Relaxed structures from a DFT study of atomic O adsorbed on bare monoclinic ZrO2(-111)

They can include metastable forms and reference structures, such as a clean host or a free molecule. Learned potentials proposed many of the starting structures, and made any amorphous part.

A slab (O73Zr36), relaxed in r2SCAN+rVV10 with the first 36 atoms held:
109
Lattice="11.9703 0 0 -4.9808 11.1149 0 0 0 26" pbc="T T F"
O 8.003 3.232 5
O 2.352 6.937 5
O -3.298 10.642 5
O 10.682 0.442 5.446
O 5.032 4.147 5.446
O -0.619 7.852 5.446
O 4.436 0.532 5.537
O -1.214 4.237 5.537
O 5.106 7.942 5.537
O 8.232 0.659 5.926
Zr 9.528 2.347 5.899
O 2.582 4.364 5.926
Zr 3.877 6.052 5.899
O -3.069 8.069 5.926
Zr -1.773 9.757 5.899
O 1.8 2.027 6.142
O 8.12 5.732 6.142
O 2.47 9.437 6.142
Zr 3.832 2.599 6.155
Zr -1.819 6.304 6.155
Zr 4.501 10.009 6.155
Zr 6.307 0.128 6.431
Zr 0.589 0.353 6.428
Zr 0.657 3.833 6.431
Zr 6.909 4.058 6.428
Zr 6.976 7.538 6.431
Zr 1.258 7.763 6.428
O 5.876 2.143 6.948
O 0.226 5.848 6.948
O 6.546 9.553 6.948
O -0.562 2.257 7.149
O 5.758 5.962 7.149
O 0.108 9.667 7.149
O 8.593 3.098 7.498
O 2.943 6.803 7.498
O -2.708 10.508 7.498
O 3.776 2.959 8.137
O -1.873 6.663 8.139
O 4.444 10.364 8.138
O 6.691 0.211 8.51
O 1.042 3.922 8.507
O 7.366 7.627 8.51
O 0.239 0.297 8.738
O 6.559 4.01 8.748
O 0.914 7.713 8.736
Zr -0.109 5.773 9.048
Zr 6.212 9.478 9.05
Zr 5.544 2.071 9.059
O 4.253 0.474 9.21
O -1.395 4.179 9.209
O 4.92 7.884 9.197
Zr -0.281 2.289 9.286
Zr 6.05 5.999 9.299
Zr 0.392 9.698 9.288
Zr 8.614 3.611 9.527
Zr 2.972 7.314 9.513
Zr -2.683 11.017 9.516
O 9.74 1.718 9.594
O 4.092 5.427 9.61
O -1.562 9.131 9.599
Zr 2.798 3.83 9.745
Zr 8.449 0.129 9.754
Zr -2.851 7.53 9.758
O 1.771 1.891 10.061
O 8.116 5.603 10.074
O 2.452 9.301 10.076
O 7.299 1.971 10.289
O 1.65 5.682 10.295
O -4 9.381 10.304
O 4.532 2.941 10.676
O -1.072 6.664 10.67
O 5.235 10.356 10.668
O -0.269 2.775 11.314
O 6.086 6.54 11.301
O 0.41 10.184 11.314
O 8.922 3.63 11.647
O 3.254 7.345 11.658
O -2.401 11.054 11.653
O 8.113 0.047 11.866
O 2.429 3.735 11.859
O -3.175 7.453 11.879
O 6.436 3.933 12.333
Zr 1.388 1.823 12.376
Zr 7.704 2.05 12.391
Zr 7.81 5.592 12.438
Zr 2.032 5.772 12.372
Zr 2.111 9.252 12.377
Zr -3.604 9.478 12.379
O 0.224 0.149 12.688
Zr 4.37 3.271 12.67
Zr -1.111 7.013 12.653
O 0.913 7.575 12.708
Zr 5.18 10.708 12.653
O 5.718 1.574 12.834
O 0.12 5.231 12.849
Zr -1.202 3.548 12.912
Zr 5.141 7.277 12.886
O 6.434 8.942 12.873
Zr -0.506 10.968 12.906
O 9.6 1.634 13.252
O 3.891 5.325 13.262
O -1.734 9.079 13.271
O 3.255 1.727 13.395
O -2.29 5.476 13.382
O 3.983 9.159 13.361
O 7.141 3.75 13.624
O 0.326 2.668 13.81
O 6.648 6.397 13.806
O 1.025 10.106 13.803
